Relaxed point defects in Ga2Te3 (Imm2)

Each is one defect in a periodic cell, named by the atoms that it adds and removes. Nearby atoms may have rearranged, and its site needn't be the most stable one. Unless it was free, the lattice is the bulk crystal's, which may come from another functional.

One Te vacancy (Ga20Te29, charge -2), relaxed in r2SCAN:
49
Lattice="10.4589 -6.3221 3.0515 10.4589 6.3221 -3.0515 6.2753 6.3221 9.1546" pbc="T T T"
Te 10.456 4.331 -1.671
Ga 8.374 4.214 0.04
Ga 12.55 4.236 0.025
Ga 12.48 8.319 -0.018
Te 4.183 -1.99 1.379
Te 8.413 -2.04 1.377
Te 12.523 -2.02 1.364
Te 16.737 -1.993 1.394
Te 4.168 2.005 1.39
Te 8.432 2.012 1.434
Te 12.483 2.019 1.4
Te 16.736 2.012 1.378
Te 12.658 6.304 1.559
Ga 14.583 -2.065 2.992
Ga 6.334 -2.049 2.988
Ga 18.871 1.996 3.032
Ga 6.324 2.059 2.998
Ga 14.576 2.064 2.978
Ga 10.475 -1.525 3.454
Ga 10.484 1.517 3.579
Te 10.446 -4.328 4.411
Te 6.288 4.307 4.447
Te 14.632 4.306 4.442
Te 18.852 4.282 4.432
Te 10.457 4.355 4.422
Te 14.634 8.323 4.433
Te 14.348 0.004 4.539
Te 6.573 0.004 4.559
Te 18.727 -0.024 4.609
Ga 8.438 4.346 6.106
Ga 16.731 4.267 6.095
Ga 20.932 4.277 6.14
Ga 12.474 4.353 6.107
Ga 12.513 8.368 6.127
Ga 16.735 8.376 6.116
Ga 20.93 8.376 6.109
Te 12.511 2.018 7.432
Te 20.914 1.959 7.45
Te 12.54 -2.032 7.475
Te 8.381 2.031 7.471
Te 16.72 1.982 7.455
Te 16.793 6.318 7.652
Te 20.92 6.337 7.672
Te 8.377 6.367 7.685
Te 12.663 6.356 7.708
Ga 14.612 2.08 9.136
Ga 14.648 -2.043 9.153
Ga 18.82 2.077 9.162
Te 14.644 0.018 10.682

One Ga vacancy (Ga19Te30, charge -3), relaxed in r2SCAN:
49
Lattice="10.4589 -6.3221 3.0515 10.4589 6.3221 -3.0515 6.2753 6.3221 9.1546" pbc="T T T"
Te 10.467 4.351 -1.657
Ga 12.578 4.242 0.01
Ga 8.362 4.255 0.035
Ga 12.426 8.289 -0.047
Te 4.197 -2.041 1.354
Te 16.736 -2.025 1.394
Te 4.173 2.004 1.397
Te 8.402 2.002 1.413
Te 12.52 1.997 1.41
Te 16.731 2.009 1.399
Te 12.459 -2.051 1.522
Te 8.492 -2.03 1.578
Te 12.568 6.285 1.562
Te 16.668 6.304 1.551
Ga 14.562 -2.056 3.008
Ga 6.349 -2.047 3.006
Ga 6.272 2.023 3.049
Ga 18.931 1.983 3.002
Ga 14.637 2.02 3.055
Ga 10.456 2.029 3.232
Te 10.454 -4.069 4.419
Te 10.468 4.425 4.425
Te 14.646 8.337 4.437
Te 10.418 -0.032 4.547
Te 6.28 4.291 4.458
Te 14.647 4.287 4.475
Te 18.823 4.27 4.457
Te 14.668 -0.023 4.605
Te 18.806 -0.014 4.622
Ga 8.396 4.296 6.124
Ga 12.524 4.262 6.129
Ga 20.935 4.277 6.11
Ga 12.545 8.348 6.126
Ga 20.911 8.333 6.063
Ga 16.766 8.4 6.104
Ga 16.762 4.268 6.157
Te 12.529 1.934 7.416
Te 8.358 1.956 7.419
Te 12.557 -2.046 7.477
Te 20.923 1.99 7.478
Te 16.712 2.031 7.562
Te 8.39 6.335 7.673
Te 12.62 6.307 7.695
Te 20.916 6.325 7.664
Te 16.762 6.359 7.669
Ga 14.609 -2.001 9.184
Ga 18.848 2.142 9.234
Ga 14.537 2.204 9.22
Te 14.665 0.057 10.701

One Ga vacancy (Ga19Te30, charge -2, atomic moments summing to 0.6 μB), relaxed in r2SCAN:
49
Lattice="10.4589 -6.3221 3.0515 10.4589 6.3221 -3.0515 6.2753 6.3221 9.1546" pbc="T T T"
Te 10.471 4.369 -1.666
Ga 8.371 4.269 0.019
Ga 12.565 4.257 0.012
Ga 12.428 8.295 -0.034
Te 4.196 -2.023 1.378
Te 16.734 -2.01 1.399
Te 4.169 1.992 1.4
Te 8.376 2.001 1.379
Te 12.523 1.99 1.386
Te 16.733 1.991 1.409
Te 8.475 -2.065 1.529
Te 12.453 -2.061 1.506
Te 12.689 6.295 1.574
Ga 6.356 -2.083 2.992
Ga 14.559 -2.08 2.987
Ga 14.631 2.048 3.049
Ga 18.93 1.984 3.019
Ga 6.266 2.056 3.044
Ga 10.442 2.07 3.146
Te 10.452 -4.096 4.427
Te 10.401 -0.071 4.446
Te 10.469 4.404 4.444
Te 14.645 8.333 4.447
Te 6.276 4.31 4.465
Te 14.645 4.303 4.476
Te 18.82 4.265 4.472
Te 6.473 -0.013 4.585
Te 14.471 -0.02 4.584
Te 18.748 -0.017 4.634
Ga 8.389 4.31 6.14
Ga 12.534 4.271 6.149
Ga 20.929 4.279 6.128
Ga 20.926 8.342 6.097
Ga 12.529 8.355 6.128
Ga 16.745 8.392 6.132
Ga 16.753 4.269 6.166
Te 12.53 1.95 7.445
Te 12.551 -2.05 7.493
Te 8.362 1.994 7.472
Te 16.713 2.008 7.535
Te 20.914 1.983 7.476
Te 12.611 6.322 7.707
Te 20.911 6.326 7.688
Te 8.391 6.35 7.68
Te 16.761 6.351 7.694
Ga 14.609 -2.009 9.193
Ga 18.838 2.135 9.219
Ga 14.572 2.153 9.209
Te 14.664 0.04 10.719

One interstitial Te atom (Ga20Te31, charge -2), loosely relaxed in r2SCAN:
51
Lattice="10.4589 -6.3221 3.0515 10.4589 6.3221 -3.0515 6.2753 6.3221 9.1546" pbc="T T T"
Te 10.44 4.306 -1.68
Ga 8.337 4.177 -0.063
Ga 12.625 4.491 0.079
Ga 16.416 4.521 0.131
Ga 12.578 8.166 0.128
Te 4.125 -2.022 1.117
Te 4.071 2.072 1.168
Te 14.402 6.342 1.243
Te 16.706 -1.953 1.311
Te 12.432 -1.94 1.326
Te 8.211 -2.042 1.382
Te 12.478 2.12 1.424
Te 16.601 2.105 1.389
Te 8.207 2.065 1.484
Te 11.141 6.307 1.574
Ga 10.315 -2.039 3.003
Ga 14.575 -2.004 2.959
Ga 18.722 2.14 2.986
Ga 10.359 2.092 3.054
Ga 14.552 2.087 3.096
Ga 5.913 1.827 3.281
Te 10.403 -4.242 4.459
Te 7.452 -0.028 4.501
Te 18.571 0.004 4.541
Te 6.161 4.248 4.547
Te 22.942 4.22 4.539
Te 18.727 8.24 4.479
Te 14.548 8.3 4.519
Te 10.788 0.011 4.573
Te 14.726 -0.006 4.603
Te 10.352 4.275 4.599
Te 14.576 4.317 4.569
Te 18.785 4.291 4.565
Ga 20.876 8.304 6.091
Ga 8.227 4.242 6.237
Ga 20.888 4.236 6.235
Ga 16.677 4.277 6.24
Ga 25.012 4.287 6.228
Ga 12.48 8.333 6.222
Ga 16.654 8.352 6.176
Ga 12.476 4.261 6.258
Te 12.52 1.888 7.47
Te 16.683 1.948 7.518
Te 20.814 1.984 7.631
Te 20.872 6.33 7.73
Te 25.093 6.351 7.75
Te 8.351 6.305 7.791
Te 12.505 6.313 7.82
Te 16.653 6.341 7.769
Ga 14.589 2.035 9.205
Ga 18.714 2.034 9.284

One interstitial Te atom (Ga20Te31, charge -1, atomic moments summing to 0.6 μB), loosely relaxed in r2SCAN:
51
Lattice="10.4589 -6.3221 3.0515 10.4589 6.3221 -3.0515 6.2753 6.3221 9.1546" pbc="T T T"
Te 10.435 4.312 -1.644
Ga 8.317 4.227 -0.037
Ga 12.613 4.494 0.142
Ga 12.54 8.229 0.109
Te 4.075 2.048 1.229
Te 4.16 -2.033 1.254
Te 8.291 -2.032 1.31
Te 16.687 -1.972 1.347
Te 12.443 -1.929 1.364
Te 8.242 2.042 1.446
Te 16.624 2.031 1.383
Te 12.479 2.116 1.419
Te 14.32 6.374 1.358
Te 11.206 6.37 1.556
Ga 6.181 -2.025 3.016
Ga 10.339 -2.033 3.034
Ga 14.57 -2.002 3.008
Ga 18.736 2.098 3.018
Ga 6.029 1.941 3.146
Ga 10.368 2.085 3.075
Ga 14.547 2.081 3.098
Te 10.388 -4.263 4.434
Te 6.18 4.259 4.537
Te 14.596 4.319 4.547
Te 18.788 4.284 4.548
Te 14.561 8.293 4.528
Te 18.752 8.298 4.495
Te 7.006 -0.093 4.587
Te 10.599 0.015 4.609
Te 14.615 0.01 4.625
Te 18.502 -0.001 4.573
Te 10.369 4.305 4.552
Ga 20.921 8.317 6.1
Ga 20.893 4.235 6.22
Ga 8.267 4.278 6.218
Ga 12.491 4.265 6.214
Ga 16.685 4.274 6.227
Ga 25.017 4.264 6.222
Ga 12.481 8.342 6.207
Ga 16.656 8.37 6.188
Te 12.525 1.9 7.441
Te 16.701 1.953 7.521
Te 12.495 -2.079 7.574
Te 20.818 1.978 7.617
Te 20.901 6.326 7.717
Te 25.109 6.33 7.746
Te 8.341 6.327 7.78
Te 12.52 6.31 7.779
Te 16.708 6.338 7.755
Ga 14.589 1.987 9.174
Ga 18.73 2.061 9.281

One interstitial Ga atom (Ga21Te30, charge +3), relaxed in r2SCAN:
51
Lattice="10.4589 -6.3221 3.0515 10.4589 6.3221 -3.0515 6.2753 6.3221 9.1546" pbc="T T T"
Te 10.488 4.357 -1.73
Ga 8.394 4.161 -0.095
Ga 12.575 4.16 -0.091
Te 4.207 -1.994 1.322
Te 8.394 -1.993 1.32
Te 12.555 -1.996 1.331
Te 16.759 -1.993 1.305
Te 8.345 1.927 1.3
Te 12.585 1.923 1.299
Te 4.194 1.978 1.304
Te 16.733 1.97 1.288
Te 12.809 6.331 1.495
Te 16.689 6.312 1.51
Ga 10.486 6.333 2.729
Ga 10.463 1.953 2.919
Ga 18.821 2.16 2.934
Ga 6.314 -2.053 2.99
Ga 14.649 -2.058 2.995
Ga 10.46 -2.045 3.019
Ga 6.271 2.041 3.017
Ga 14.661 2.049 3.009
Te 10.465 -4.378 4.358
Te 10.479 4.199 4.443
Te 6.267 4.336 4.364
Te 14.696 4.337 4.369
Te 18.832 4.377 4.357
Te 14.706 8.32 4.352
Te 18.628 0.005 4.54
Te 10.491 0.001 4.581
Te 14.756 -0.005 4.553
Ga 12.558 -4.165 5.999
Ga 20.944 4.379 5.973
Ga 8.252 4.307 6.118
Ga 12.701 4.292 6.113
Ga 16.771 4.299 6.085
Ga 12.718 8.338 6.098
Ga 16.792 8.355 6.058
Te 12.598 -1.941 7.41
Te 8.384 1.983 7.387
Te 12.556 1.977 7.394
Te 16.714 1.986 7.405
Te 20.93 2.124 7.499
Te 12.526 6.325 7.646
Te 16.738 6.34 7.634
Te 20.935 6.352 7.602
Te 8.434 6.329 7.664
Ga 14.658 -2.005 9.138
Ga 14.621 2.042 9.111
Ga 10.467 2.06 9.08
Ga 18.685 2.027 9.175
Te 14.671 0.027 10.693

One interstitial Ga atom (Ga21Te30, charge +1), loosely relaxed in r2SCAN:
51
Lattice="10.4589 -6.3221 3.0515 10.4589 6.3221 -3.0515 6.2753 6.3221 9.1546" pbc="T T T"
Te 10.386 4.325 -1.759
Ga 12.435 4.221 -0.07
Ga 8.341 4.3 -0.019
Te 8.42 -2.001 1.3
Te 4.174 -2.002 1.402
Te 12.571 -2.01 1.369
Te 16.714 -1.994 1.368
Te 4.179 1.945 1.357
Te 8.371 2.017 1.354
Te 12.536 1.984 1.401
Te 16.745 1.974 1.402
Te 12.329 6.375 1.487
Ga 14.65 4.859 1.782
Ga 6.364 -2.104 3.002
Ga 10.476 -2.023 3.026
Ga 6.272 2.133 3.01
Ga 14.642 -2.078 3.058
Ga 14.638 1.953 3.125
Ga 10.442 2.051 3.074
Ga 18.834 2.054 3.076
Te 10.442 -4.307 4.396
Te 14.611 8.276 4.389
Te 6.287 4.347 4.461
Te 10.459 4.329 4.453
Te 18.85 4.328 4.465
Te 10.496 0.001 4.611
Te 18.83 0.003 4.617
Te 6.523 0.052 4.553
Te 14.653 4.19 4.621
Te 14.66 -0.091 4.673
Ga 12.537 -4.179 6.05
Ga 16.694 8.337 6.076
Ga 20.902 8.336 6.147
Ga 12.537 8.369 6.105
Ga 8.376 4.272 6.15
Ga 12.464 4.29 6.216
Ga 16.834 4.274 6.221
Ga 20.94 4.282 6.153
Te 12.561 -1.964 7.503
Te 8.362 1.977 7.491
Te 12.523 1.983 7.5
Te 16.772 1.95 7.487
Te 20.907 1.976 7.483
Te 8.414 6.303 7.72
Te 20.944 6.317 7.721
Te 25.124 6.333 7.683
Te 12.594 6.364 7.708
Te 16.772 6.362 7.709
Ga 14.659 2.018 9.141
Ga 14.649 -2.046 9.191
Ga 18.833 2.007 9.202

One interstitial Ga atom (Ga21Te30, charge +2, atomic moments summing to 0.6 μB), loosely relaxed in r2SCAN:
51
Lattice="10.4589 -6.3221 3.0515 10.4589 6.3221 -3.0515 6.2753 6.3221 9.1546" pbc="T T T"
Te 10.485 4.34 -1.72
Ga 8.363 4.218 -0.103
Ga 12.587 4.19 -0.097
Te 16.714 2.001 1.245
Te 4.175 -1.982 1.263
Te 8.364 -1.992 1.298
Te 12.535 -1.979 1.314
Te 16.729 -2.014 1.297
Te 4.198 1.998 1.308
Te 8.367 1.985 1.324
Te 12.582 1.951 1.306
Te 12.892 6.354 1.434
Ga 10.463 6.234 2.669
Ga 18.797 2.196 2.883
Ga 6.263 -2.025 2.952
Ga 10.432 -2.038 2.99
Ga 14.621 -2.046 2.988
Ga 10.477 1.976 2.962
Ga 6.278 2.056 3.021
Ga 14.666 2.056 3.004
Te 10.459 -4.358 4.342
Te 18.539 0.09 4.435
Te 6.28 4.339 4.389
Te 14.688 4.327 4.4
Te 18.822 4.386 4.366
Te 14.687 8.3 4.359
Te 6.317 -0.006 4.55
Te 10.491 -0.014 4.566
Te 14.667 0.003 4.552
Te 10.517 4.144 4.559
Ga 12.548 -4.167 5.998
Ga 20.931 4.367 5.993
Ga 8.272 4.288 6.146
Ga 16.766 4.291 6.104
Ga 12.658 8.324 6.078
Ga 16.768 8.342 6.073
Ga 12.711 4.236 6.177
Te 12.585 -1.947 7.423
Te 12.583 1.922 7.435
Te 8.354 1.963 7.399
Te 16.712 1.973 7.416
Te 20.913 2.118 7.487
Te 8.506 6.348 7.648
Te 20.988 6.355 7.606
Te 12.617 6.321 7.662
Te 16.802 6.334 7.658
Ga 14.65 -2.026 9.149
Ga 10.457 2.047 9.072
Ga 14.632 2.011 9.153
Ga 18.705 2.044 9.159
Te 14.753 -0.009 10.725

Te in place of one Ga atom (Ga19Te31, charge +1), relaxed in r2SCAN:
50
Lattice="10.4589 -6.3221 3.0515 10.4589 6.3221 -3.0515 6.2753 6.3221 9.1546" pbc="T T T"
Te 10.454 4.336 -1.652
Ga 8.385 4.264 0.04
Ga 12.513 4.262 0.055
Ga 12.645 8.32 0.179
Te 8.059 -1.836 1.033
Te 12.824 -1.847 1.053
Te 4.104 -2.022 1.407
Te 16.787 -2.037 1.396
Te 4.151 2.012 1.382
Te 8.354 1.977 1.39
Te 12.546 1.972 1.401
Te 16.769 2.018 1.369
Te 20.938 1.749 1.71
Te 12.668 6.246 1.685
Te 10.415 -2.198 2.994
Ga 6.243 -2.007 3.012
Ga 14.654 -2.024 3.011
Ga 10.443 2.066 3.042
Ga 6.246 2.089 3.068
Ga 14.671 2.077 3.056
Ga 18.751 2.001 3.203
Te 14.651 8.336 4.427
Te 10.442 4.302 4.458
Te 14.648 4.333 4.466
Te 18.846 4.321 4.476
Te 6.27 4.351 4.474
Te 6.378 0.027 4.594
Te 14.578 0.016 4.589
Te 18.755 -0.071 4.716
Te 10.471 -0.023 4.675
Ga 12.54 4.236 6.124
Ga 20.941 4.23 6.15
Ga 16.74 4.305 6.14
Ga 12.549 8.341 6.101
Ga 20.873 8.347 6.134
Ga 16.715 8.381 6.124
Ga 8.353 4.335 6.166
Te 12.481 1.929 7.436
Te 20.952 1.908 7.417
Te 16.726 2.005 7.449
Te 12.583 -2.003 7.538
Te 8.343 2.016 7.484
Te 12.505 6.294 7.675
Te 20.994 6.289 7.704
Te 8.382 6.418 7.687
Te 16.754 6.36 7.698
Ga 14.595 2.069 9.098
Ga 18.866 2.073 9.093
Ga 14.663 -1.982 9.237
Te 14.67 0.104 10.754

Ga in place of one Te atom (Ga21Te29, charge +1), relaxed in r2SCAN:
50
Lattice="10.4589 -6.3221 3.0515 10.4589 6.3221 -3.0515 6.2753 6.3221 9.1546" pbc="T T T"
Te 10.421 4.329 -1.685
Ga 12.551 4.366 -0.06
Ga 8.381 4.239 0.063
Ga 12.517 8.357 0.064
Te 12.525 -2.117 1.292
Te 12.5 2.088 1.286
Te 4.224 -1.951 1.37
Te 16.733 -2.004 1.43
Te 20.893 1.86 1.431
Te 4.171 1.962 1.435
Te 16.702 1.981 1.386
Te 8.438 -2.025 1.467
Te 8.432 1.982 1.471
Te 12.578 6.314 1.604
Ga 14.577 -2.177 2.977
Ga 14.553 2.162 2.963
Ga 6.293 -2.034 3.087
Ga 6.296 2.049 3.097
Ga 18.786 2.029 3.095
Ga 10.536 -2.182 3.166
Ga 10.528 2.19 3.18
Ga 11.355 0.002 4
Te 18.828 4.319 4.442
Te 14.613 8.309 4.432
Te 14.09 -0.005 4.471
Te 6.267 4.317 4.476
Te 14.628 4.343 4.476
Te 10.459 4.455 4.502
Te 18.585 -0.017 4.642
Te 6.543 0.007 4.651
Ga 16.736 4.275 6.137
Ga 16.705 8.347 6.124
Ga 12.515 8.371 6.122
Ga 8.359 4.278 6.172
Ga 12.541 4.343 6.188
Ga 20.89 4.295 6.157
Ga 20.899 8.38 6.161
Te 16.687 1.956 7.439
Te 20.917 1.966 7.438
Te 12.514 -1.995 7.504
Te 8.372 1.981 7.501
Te 12.519 2.038 7.51
Te 8.366 6.33 7.704
Te 16.736 6.317 7.694
Te 20.915 6.336 7.717
Te 25.088 6.337 7.69
Te 12.59 6.385 7.74
Ga 18.808 1.944 9.085
Ga 14.629 -2.036 9.197
Ga 14.652 2.051 9.185

Ga in place of one Te atom (Ga21Te29, charge -1), relaxed in r2SCAN:
50
Lattice="10.4589 -6.3221 3.0515 10.4589 6.3221 -3.0515 6.2753 6.3221 9.1546" pbc="T T T"
Te 10.461 4.35 -1.674
Ga 8.347 4.291 -0.009
Ga 12.552 4.258 0.023
Ga 12.502 8.323 -0.01
Te 8.409 -2.099 1.34
Te 8.416 2.042 1.325
Te 4.217 -1.986 1.4
Te 12.494 -2.038 1.441
Te 16.693 -1.98 1.373
Te 4.203 1.969 1.412
Te 12.493 2.007 1.375
Te 16.728 1.985 1.395
Te 12.753 6.313 1.568
Ga 6.367 -2.089 3.006
Ga 14.603 -2.085 3.044
Ga 18.86 2.007 3.046
Ga 6.377 2.07 2.997
Ga 14.573 2.052 3.012
Ga 10.395 -1.84 3.315
Ga 10.423 1.816 3.293
Te 10.448 -4.416 4.404
Te 6.286 4.299 4.449
Te 14.629 4.303 4.437
Te 10.446 4.39 4.385
Te 14.626 8.308 4.448
Te 18.827 4.282 4.46
Te 6.819 -0.004 4.552
Te 14.32 -0.006 4.569
Te 18.745 -0.005 4.624
Ga 10.003 0.002 5.118
Ga 8.424 4.328 6.103
Ga 12.477 4.325 6.085
Ga 16.708 4.251 6.127
Ga 20.928 4.293 6.139
Ga 12.503 8.361 6.127
Ga 16.717 8.37 6.146
Ga 20.935 8.375 6.115
Te 12.479 1.983 7.396
Te 12.536 -2.032 7.474
Te 8.359 2.041 7.505
Te 16.71 1.95 7.453
Te 20.896 1.993 7.467
Te 25.091 6.308 7.628
Te 8.391 6.35 7.68
Te 12.628 6.331 7.692
Te 16.793 6.303 7.682
Te 20.926 6.343 7.681
Ga 14.583 2.009 9.093
Ga 14.637 -2.073 9.156
Ga 18.79 2.067 9.172

Ga in place of one Te atom (Ga21Te29, charge -3), loosely relaxed in r2SCAN:
50
Lattice="10.4589 -6.3221 3.0515 10.4589 6.3221 -3.0515 6.2753 6.3221 9.1546" pbc="T T T"
Te 10.46 4.343 -1.635
Ga 8.379 4.3 0.097
Ga 12.54 4.293 0.083
Te 4.157 -1.994 1.398
Te 16.764 -1.991 1.415
Te 8.351 -1.884 1.412
Te 12.566 -1.934 1.41
Te 8.362 2.005 1.408
Te 12.531 1.984 1.377
Te 4.172 2.064 1.423
Te 16.716 2.061 1.396
Te 12.602 6.356 1.543
Te 16.732 6.38 1.571
Ga 19.229 1.903 2.797
Ga 22.515 1.875 2.753
Ga 14.653 2.077 3.025
Ga 6.272 -2.012 3.079
Ga 14.647 -2.034 3.075
Ga 10.455 2 3.107
Ga 6.226 2.109 3.071
Ga 10.45 -2.359 3.246
Ga 10.393 -4.763 3.931
Te 18.816 4.198 4.397
Te 14.631 8.411 4.449
Te 10.482 4.312 4.476
Te 14.649 4.325 4.474
Te 6.259 4.355 4.522
Te 10.467 -0.057 4.601
Te 14.631 0.048 4.601
Te 18.747 0.031 4.628
Ga 20.916 4.299 6.01
Ga 16.799 4.262 6.11
Ga 12.532 8.391 6.113
Ga 16.712 8.38 6.149
Ga 20.913 8.371 6.136
Ga 8.371 4.34 6.163
Ga 12.57 4.275 6.154
Te 12.51 -2.185 7.406
Te 8.354 2.016 7.498
Te 12.573 1.977 7.522
Te 20.9 2.02 7.476
Te 16.721 2.019 7.566
Te 21.012 6.299 7.642
Te 12.571 6.347 7.68
Te 16.777 6.318 7.675
Te 8.422 6.396 7.732
Ga 14.5 -1.878 9.197
Ga 18.854 2.132 9.214
Ga 14.629 2.161 9.275
Te 14.844 0.133 10.875
